Relaxed structures from a DFT study of Ag on W's site at the 1/2⟨111⟩ edge dislocation in W (Im-3m)

They can include metastable forms and reference structures, such as a clean host or a free molecule. Learned potentials proposed many of the starting structures, and made any amorphous part.

The defect in the dipole's cell (AgW608), relaxed in PBEsol with the first 430 atoms held:
609
Lattice="39.8148 0 0 0.4843 31.2347 -2.5757 0 0 7.7272" pbc="T T T"
W 19.298 15.622 -1.289
W 0.711 15.689 -1.291
W 3.355 15.82 -1.294
W 16.659 15.759 -1.286
W 6.01 15.929 -1.294
W 14.012 15.882 -1.284
W 8.679 15.984 -1.291
W 11.351 15.967 -1.287
W 0.592 20.234 -1.29
W 3.272 20.339 -1.292
W 16.762 20.297 -1.286
W 5.967 20.417 -1.292
W 11.377 20.444 -1.288
W 14.076 20.389 -1.286
W 8.672 20.455 -1.29
W 0.388 24.712 -1.285
W 3.152 24.807 -1.289
W 16.925 24.777 -1.291
W 5.909 24.88 -1.291
W 8.663 24.918 -1.29
W 11.415 24.911 -1.289
W 14.168 24.861 -1.289
W 40.011 29.091 -1.287
W 3.028 29.21 -1.289
W 17.08 29.177 -1.29
W 5.849 29.31 -1.29
W 14.257 29.289 -1.29
W 8.653 29.368 -1.291
W 11.45 29.361 -1.29
W 5.374 9.097 -0.057
W 7.901 9.272 -0.063
W 0.574 0.068 -0.001
W 17.627 0.074 -0.002
W 3.426 0.197 -0.001
W 14.772 0.211 -0.003
W 6.273 0.311 -0.003
W 11.928 0.324 0
W 9.102 0.365 -0.002
W 26.237 4.12 -0.001
W 29.012 4.095 0
W 31.789 4.123 0.001
W 23.455 4.192 0
W 34.573 4.195 0
W 20.657 4.295 0.002
W 37.372 4.295 -0.003
W 0.37 4.408 -0.006
W 17.84 4.415 0.005
W 3.21 4.536 -0.01
W 14.991 4.553 0.006
W 6.105 4.687 -0.01
W 12.079 4.715 -0.001
W 9.093 4.819 0
W 23.569 8.638 -0.002
W 26.292 8.576 -0.002
W 29.019 8.553 -0.001
W 31.748 8.574 0.001
W 34.474 8.634 0.002
W 20.855 8.729 0.001
W 37.193 8.722 -0.002
W 18.154 8.838 0.008
W 39.901 8.827 -0.008
W 2.76 8.949 -0.023
W 15.489 8.968 0.026
W 10.375 9.293 0.041
W 29.024 13.022 -0.001
W 31.713 13.048 0.002
W 23.664 13.137 -0.005
W 26.338 13.055 -0.004
W 34.39 13.124 0.003
W 37.052 13.234 0.002
W 21.007 13.252 -0.003
W 18.364 13.384 -0.001
W 39.701 13.363 0
W 2.523 13.502 -0.004
W 15.731 13.528 0.002
W 5.157 13.643 -0.005
W 7.801 13.742 -0.004
W 13.098 13.666 0.002
W 10.452 13.753 0
W 18.472 17.949 0.001
W 39.592 17.923 -0.003
W 2.43 18.047 -0.005
W 5.097 18.148 -0.005
W 15.82 18.071 0.002
W 7.779 18.21 -0.003
W 10.468 18.217 0
W 13.151 18.166 0.002
W 39.41 22.452 0.003
W 2.308 22.552 -0.002
W 5.031 22.632 -0.004
W 15.933 22.578 -0.001
W 7.758 22.681 -0.003
W 10.486 22.687 -0.001
W 13.212 22.651 0
W 39.164 26.873 0.003
W 2.158 26.983 0
W 16.072 27.02 -0.002
W 4.952 27.076 -0.002
W 7.733 27.134 -0.003
W 10.508 27.145 -0.002
W 13.285 27.104 -0.001
W 38.972 31.217 -0.001
W 12.895 9.13 0.063
W 7.845 6.914 1.249
W 36.509 2.071 1.286
W 19.623 2.152 1.289
W 39.346 2.193 1.285
W 2.385 2.325 1.284
W 16.77 2.29 1.288
W 13.895 2.44 1.286
W 5.261 2.468 1.286
W 8.141 2.579 1.282
W 11.014 2.568 1.288
W 28.098 6.325 1.287
W 30.85 6.332 1.288
W 22.591 6.436 1.289
W 25.346 6.362 1.287
W 33.605 6.383 1.288
W 19.829 6.534 1.292
W 36.365 6.465 1.286
W 17.058 6.646 1.3
W 39.13 6.564 1.281
W 2.091 6.674 1.271
W 4.908 6.789 1.259
W 14.248 6.765 1.31
W 11.331 6.902 1.325
W 25.418 10.831 1.284
W 28.12 10.79 1.286
W 30.826 10.796 1.288
W 33.528 10.847 1.29
W 22.728 10.913 1.284
W 36.219 10.936 1.29
W 20.054 11.022 1.287
W 38.894 11.047 1.287
W 17.401 11.149 1.293
W 1.731 11.175 1.279
W 4.355 11.326 1.27
W 14.775 11.3 1.302
W 6.958 11.479 1.267
W 9.565 11.543 1.288
W 12.173 11.461 1.306
W 36.124 15.464 1.291
W 20.178 15.576 1.285
W 38.766 15.598 1.287
W 1.592 15.734 1.284
W 17.539 15.714 1.289
W 14.896 15.844 1.292
W 4.239 15.86 1.281
W 12.24 15.945 1.29
W 6.899 15.955 1.283
W 9.57 15.986 1.287
W 38.631 20.154 1.289
W 1.483 20.271 1.284
W 17.653 20.261 1.288
W 4.169 20.369 1.283
W 6.868 20.435 1.285
W 12.278 20.431 1.289
W 14.973 20.361 1.29
W 9.574 20.457 1.287
W 1.309 24.746 1.289
W 4.072 24.835 1.286
W 15.086 24.836 1.286
W 6.828 24.898 1.285
W 9.58 24.921 1.286
W 12.332 24.899 1.287
W 1.141 29.131 1.288
W 18.025 29.135 1.285
W 3.97 29.246 1.286
W 6.786 29.336 1.285
W 12.383 29.343 1.285
W 15.196 29.255 1.286
W 9.586 29.374 1.285
W 3.644 8.994 2.544
W 6.228 9.16 2.504
W 8.746 9.3 2.54
W 18.579 0.028 2.575
W 1.525 0.112 2.575
W 4.377 0.238 2.574
W 15.724 0.166 2.573
W 7.218 0.338 2.571
W 12.874 0.291 2.574
W 10.042 0.362 2.574
W 27.163 4.106 2.575
W 29.937 4.099 2.576
W 32.716 4.143 2.576
W 24.384 4.164 2.575
W 35.505 4.226 2.575
W 21.591 4.258 2.577
W 38.308 4.331 2.572
W 1.313 4.449 2.568
W 18.781 4.373 2.579
W 15.946 4.505 2.583
W 4.167 4.583 2.566
W 7.089 4.737 2.574
W 13.058 4.661 2.581
W 10.076 4.81 2.566
W 24.476 8.614 2.573
W 27.2 8.563 2.574
W 29.928 8.555 2.576
W 32.656 8.59 2.577
W 21.758 8.696 2.575
W 35.381 8.661 2.577
W 19.052 8.8 2.581
W 38.098 8.755 2.572
W 0.982 8.865 2.564
W 16.375 8.921 2.593
W 13.754 9.07 2.625
W 11.222 9.255 2.642
W 27.232 13.038 2.573
W 29.921 13.024 2.576
W 24.554 13.105 2.571
W 32.607 13.068 2.578
W 21.891 13.211 2.572
W 35.28 13.158 2.579
W 19.244 13.339 2.574
W 37.936 13.276 2.577
W 0.766 13.408 2.574
W 16.608 13.479 2.577
W 3.401 13.55 2.571
W 13.976 13.623 2.578
W 6.037 13.683 2.571
W 11.336 13.732 2.577
W 8.685 13.758 2.573
W 37.831 17.834 2.575
W 19.353 17.905 2.576
W 0.66 17.966 2.572
W 16.705 18.033 2.577
W 3.317 18.084 2.57
W 14.043 18.138 2.578
W 5.99 18.174 2.571
W 8.675 18.219 2.573
W 11.364 18.205 2.576
W 0.498 22.487 2.577
W 16.838 22.548 2.574
W 3.215 22.581 2.572
W 14.12 22.63 2.576
W 5.939 22.653 2.572
W 8.667 22.688 2.573
W 11.395 22.68 2.575
W 40.102 26.911 2.577
W 3.09 27.016 2.574
W 17.005 26.986 2.572
W 5.88 27.1 2.573
W 8.658 27.144 2.573
W 11.433 27.137 2.574
W 14.212 27.08 2.574
W 37.07 31.13 2.574
W 3.022 6.712 3.841
W 5.87 6.835 3.829
W 5.223 11.382 3.842
W 7.826 11.514 3.846
W 34.625 1.996 3.863
W 20.57 2.109 3.864
W 37.454 2.111 3.861
W 0.48 2.236 3.86
W 17.724 2.243 3.864
W 3.342 2.372 3.86
W 14.856 2.39 3.862
W 6.223 2.512 3.862
W 11.973 2.532 3.86
W 9.099 2.584 3.859
W 26.263 6.345 3.862
W 29.015 6.322 3.863
W 31.768 6.345 3.864
W 23.51 6.408 3.863
W 34.524 6.407 3.863
W 20.75 6.499 3.866
W 37.286 6.497 3.86
W 0.238 6.599 3.854
W 17.984 6.607 3.872
W 15.193 6.724 3.884
W 8.96 6.919 3.85
W 12.319 6.864 3.899
W 26.318 10.813 3.861
W 29.022 10.786 3.862
W 31.728 10.808 3.864
W 23.624 10.882 3.859
W 34.427 10.874 3.866
W 20.943 10.983 3.861
W 37.113 10.971 3.865
W 18.283 11.105 3.866
W 39.78 11.088 3.86
W 2.609 11.222 3.852
W 15.648 11.246 3.874
W 13.041 11.413 3.883
W 10.437 11.53 3.874
W 21.058 15.53 3.86
W 37.005 15.508 3.865
W 39.646 15.643 3.862
W 18.419 15.668 3.863
W 2.473 15.778 3.858
W 15.778 15.802 3.867
W 5.124 15.897 3.857
W 13.127 15.916 3.867
W 7.788 15.974 3.86
W 10.46 15.981 3.864
W 39.518 20.195 3.863
W 2.377 20.306 3.859
W 15.868 20.331 3.865
W 5.068 20.395 3.859
W 7.77 20.447 3.861
W 13.178 20.412 3.865
W 10.476 20.453 3.863
W 2.231 24.778 3.863
W 16.005 24.808 3.861
W 4.99 24.859 3.861
W 7.746 24.911 3.861
W 10.498 24.919 3.862
W 13.25 24.882 3.862
W 39.063 29.049 3.864
W 2.086 29.171 3.863
W 16.137 29.217 3.861
W 4.91 29.28 3.861
W 13.319 29.319 3.861
W 7.72 29.356 3.861
W 10.518 29.371 3.861
W 16.676 0.12 5.149
W 5.325 0.277 5.149
W 13.822 0.253 5.149
W 8.161 0.356 5.148
W 36.438 4.259 5.149
W 39.246 4.369 5.146
W 2.259 4.491 5.142
W 5.133 4.634 5.141
W 11.078 4.768 5.137
W 25.384 8.593 5.149
W 39.001 8.79 5.146
W 1.873 8.905 5.135
W 4.513 9.043 5.108
W 7.064 9.223 5.073
W 28.128 13.027 5.149
W 25.445 13.078 5.147
W 22.777 13.173 5.147
W 20.125 13.295 5.148
W 1.645 13.455 5.149
W 4.278 13.598 5.146
W 6.918 13.717 5.147
W 38.711 17.879 5.149
W 1.544 18.008 5.147
W 4.206 18.118 5.146
W 6.884 18.195 5.147
W 4.122 22.608 5.147
W 6.848 22.669 5.148
W 6.806 27.119 5.148
W 9.583 27.148 5.149
W 15.141 27.052 5.149
W 39.438 0.025 5.15
W 2.475 0.155 5.151
W 10.984 0.347 5.151
W 25.311 4.14 5.151
W 28.088 4.098 5.151
W 30.863 4.108 5.152
W 22.524 4.224 5.152
W 33.644 4.167 5.151
W 19.72 4.334 5.154
W 16.896 4.459 5.158
W 14.028 4.606 5.156
W 8.095 4.783 5.159
W 28.11 8.556 5.15
W 30.838 8.562 5.152
W 33.565 8.611 5.153
W 22.663 8.666 5.15
W 36.287 8.69 5.151
W 19.952 8.763 5.154
W 17.263 8.878 5.163
W 14.616 9.017 5.187
W 12.057 9.2 5.225
W 9.556 9.3 5.156
W 30.817 13.033 5.152
W 33.499 13.094 5.154
W 36.167 13.195 5.154
W 38.819 13.319 5.152
W 17.486 13.431 5.151
W 14.854 13.577 5.154
W 12.218 13.703 5.154
W 9.568 13.762 5.15
W 17.589 17.992 5.153
W 14.932 18.106 5.154
W 9.572 18.221 5.15
W 12.259 18.189 5.153
W 1.403 22.52 5.151
W 15.027 22.606 5.151
W 9.577 22.69 5.15
W 12.304 22.668 5.151
W 1.223 26.947 5.152
W 4.022 27.047 5.15
W 12.358 27.123 5.15
W 38.021 31.173 5.15
W 35.567 2.032 6.438
W 21.515 2.067 6.44
W 18.675 2.197 6.44
W 38.399 2.151 6.436
W 1.431 2.28 6.436
W 15.814 2.339 6.439
W 4.301 2.42 6.437
W 12.933 2.49 6.436
W 7.182 2.55 6.436
W 10.057 2.582 6.439
W 27.181 6.332 6.438
W 29.933 6.325 6.439
W 24.428 6.383 6.439
W 32.686 6.362 6.44
W 35.444 6.435 6.438
W 21.671 6.467 6.441
W 38.208 6.53 6.435
W 1.163 6.636 6.426
W 18.907 6.569 6.446
W 3.961 6.749 6.413
W 6.849 6.882 6.393
W 27.219 10.799 6.437
W 29.924 10.788 6.439
W 32.629 10.825 6.441
W 21.835 10.947 6.436
W 24.52 10.855 6.435
W 35.324 10.903 6.442
W 38.005 11.008 6.439
W 0.849 11.131 6.433
W 19.167 11.063 6.44
W 16.523 11.196 6.447
W 3.483 11.273 6.424
W 6.089 11.435 6.417
W 8.694 11.537 6.429
W 35.241 15.422 6.443
W 21.938 15.485 6.435
W 37.886 15.553 6.44
W 16.128 6.685 6.456
W 13.293 6.811 6.466
W 10.273 6.922 6.451
W 13.906 11.357 6.457
W 11.304 11.501 6.455
W 27.282 19.746 -1.312
W 29.892 19.72 -1.274
W 32.5 19.813 -1.267
W 24.678 19.873 -1.31
W 22.065 20.04 -1.3
W 35.109 19.971 -1.276
W 37.746 20.111 -1.285
W 19.425 20.18 -1.291
W 25.281 24.408 -1.319
W 34.649 24.495 -1.262
W 22.468 24.557 -1.307
W 37.438 24.605 -1.277
W 19.686 24.675 -1.296
W 25.664 28.748 -1.293
W 28.549 28.653 -1.285
W 31.431 28.704 -1.277
W 34.309 28.834 -1.283
W 22.785 28.901 -1.289
W 19.922 29.046 -1.29
W 37.17 28.965 -1.285
Ag 28.481 24.346 -1.248
W 31.81 24.362 -1.244
W 26.516 22.037 -0.079
W 26.377 17.536 -0.006
W 29.026 17.484 -0.003
W 31.676 17.531 0.002
W 34.316 17.647 0.003
W 23.739 17.661 -0.006
W 21.108 17.809 -0.002
W 36.95 17.788 0.001
W 29.028 21.954 0
W 23.962 22.213 -0.04
W 34.078 22.2 0.036
W 36.723 22.336 0.013
W 21.325 22.363 -0.015
W 18.641 22.48 -0.005
W 27.503 26.517 0.05
W 30.532 26.464 -0.004
W 24.569 26.632 -0.01
W 33.487 26.622 0.012
W 21.703 26.782 -0.008
W 36.347 26.754 0.009
W 18.875 26.911 -0.004
W 27.615 30.888 -0.001
W 30.438 30.887 0.004
W 24.778 30.984 0.002
W 33.276 30.972 0.002
W 21.922 31.121 0.001
W 36.124 31.091 -0.001
W 31.517 22.034 0.069
W 26.265 24.379 1.246
W 25.278 1.921 1.288
W 28.078 1.871 1.289
W 30.874 1.888 1.289
W 22.46 2.025 1.288
W 33.685 1.965 1.289
W 25.47 15.326 1.28
W 28.136 15.263 1.285
W 30.808 15.271 1.29
W 33.472 15.349 1.293
W 22.818 15.439 1.282
W 28.153 19.711 1.273
W 30.76 19.736 1.301
W 25.547 19.823 1.263
W 33.367 19.869 1.308
W 22.94 19.991 1.273
W 35.986 20.021 1.297
W 20.309 20.137 1.282
W 32.769 24.416 1.326
W 23.402 24.515 1.269
W 35.587 24.531 1.308
W 20.609 24.637 1.275
W 38.361 24.642 1.296
W 17.845 24.745 1.284
W 26.627 28.7 1.293
W 29.514 28.651 1.3
W 32.384 28.738 1.29
W 23.744 28.847 1.287
W 35.264 28.878 1.291
W 20.875 29 1.286
W 38.118 29.008 1.29
W 29.865 24.26 1.362
W 27.35 21.971 2.498
W 24.824 22.161 2.522
W 27.258 17.507 2.57
W 29.91 17.488 2.577
W 24.617 17.615 2.57
W 32.557 17.566 2.578
W 35.194 17.695 2.579
W 21.985 17.76 2.571
W 29.835 21.932 2.631
W 32.353 22.097 2.631
W 34.951 22.25 2.602
W 22.21 22.317 2.554
W 19.54 22.443 2.568
W 37.614 22.375 2.586
W 28.545 26.387 2.581
W 31.552 26.519 2.58
W 25.541 26.566 2.58
W 22.651 26.736 2.568
W 34.449 26.67 2.587
W 37.289 26.794 2.583
W 19.815 26.87 2.57
W 25.723 30.948 2.577
W 28.555 30.871 2.578
W 31.383 30.911 2.579
W 34.223 31.009 2.575
W 22.875 31.074 2.578
W 20.017 31.215 2.575
W 26.416 19.777 3.843
W 23.81 19.932 3.843
W 27.224 24.283 3.798
W 24.338 24.468 3.834
W 21.535 24.596 3.849
W 26.213 1.899 3.865
W 29.008 1.868 3.865
W 31.809 1.909 3.865
W 23.4 1.987 3.863
W 26.357 15.297 3.858
W 29.026 15.258 3.862
W 31.696 15.292 3.868
W 23.7 15.398 3.856
W 34.356 15.384 3.868
W 29.02 19.7 3.867
W 31.63 19.771 3.884
W 34.235 19.923 3.878
W 21.187 20.091 3.855
W 36.864 20.067 3.87
W 18.54 20.221 3.863
W 30.825 24.34 3.919
W 33.711 24.457 3.89
W 36.515 24.568 3.88
W 18.765 24.711 3.857
W 39.283 24.677 3.869
W 27.585 28.664 3.86
W 30.469 28.665 3.868
W 24.711 28.79 3.867
W 33.349 28.786 3.868
W 36.217 28.922 3.867
W 21.829 28.95 3.862
W 18.974 29.091 3.861
W 28.142 17.491 5.149
W 25.496 17.572 5.145
W 22.861 17.71 5.146
W 28.17 21.973 5.12
W 25.664 22.091 5.079
W 23.087 22.265 5.121
W 20.432 22.406 5.142
W 17.74 22.515 5.148
W 29.576 26.475 5.12
W 23.61 26.684 5.144
W 20.756 26.827 5.145
W 17.94 26.95 5.148
W 30.793 17.504 5.153
W 33.436 17.604 5.154
W 36.071 17.741 5.153
W 20.23 17.857 5.15
W 30.674 21.977 5.212
W 33.21 22.149 5.197
W 35.832 22.294 5.17
W 38.511 22.413 5.158
W 26.554 26.495 5.164
W 32.524 26.576 5.168
W 35.399 26.712 5.163
W 38.23 26.835 5.156
W 26.67 30.913 5.151
W 29.495 30.873 5.157
W 32.326 30.936 5.153
W 23.825 31.028 5.152
W 35.173 31.05 5.151
W 20.97 31.168 5.152
W 27.147 1.879 6.441
W 29.941 1.876 6.44
W 32.747 1.935 6.441
W 24.341 1.952 6.44
W 27.246 15.276 6.435
W 29.917 15.26 6.441
W 32.585 15.316 6.443
W 24.584 15.359 6.433
